Relaxed crystal structures

YHg (Pm-3m), relaxed in r2SCAN:
{"group": "Pm-3m", "cell": {"a": 3.705}, "sites": [["Y", "1a", 0, 0, 0], ["Hg", "1b", 0.5, 0.5, 0.5]]}

YCo (Pm-3m), relaxed in r2SCAN:
{"group": "Pm-3m", "cell": {"a": 3.391}, "sites": [["Y", "1a", 0, 0, 0], ["Co", "1b", 0.5, 0.5, 0.5]]}

YCo (Pm-3m), no spin, relaxed in r2SCAN:
{"group": "Pm-3m", "cell": {"a": 3.326}, "sites": [["Y", "1a", 0, 0, 0], ["Co", "1b", 0.5, 0.5, 0.5]]}

YMg3 (Pm-3m), relaxed in r2SCAN:
{"group": "Pm-3m", "cell": {"a": 4.666}, "sites": [["Y", "1a", 0, 0, 0], ["Mg", "3c", 0, 0.5, 0.5]]}

YIn (Pm-3m), relaxed in r2SCAN:
{"group": "Pm-3m", "cell": {"a": 3.754}, "sites": [["Y", "1a", 0, 0, 0], ["In", "1b", 0.5, 0.5, 0.5]]}

Y3InB (Pm-3m), relaxed in r2SCAN:
{"group": "Pm-3m", "cell": {"a": 5.049}, "sites": [["In", "1a", 0, 0, 0], ["B", "1b", 0.5, 0.5, 0.5], ["Y", "3c", 0, 0.5, 0.5]]}

Y3Mg (Pm-3m), relaxed in r2SCAN:
{"group": "Pm-3m", "cell": {"a": 4.985}, "sites": [["Mg", "1a", 0, 0, 0], ["Y", "3c", 0, 0.5, 0.5]]}

Y3Zn (Pm-3m), relaxed in r2SCAN:
{"group": "Pm-3m", "cell": {"a": 4.771}, "sites": [["Zn", "1a", 0, 0, 0], ["Y", "3c", 0, 0.5, 0.5]]}
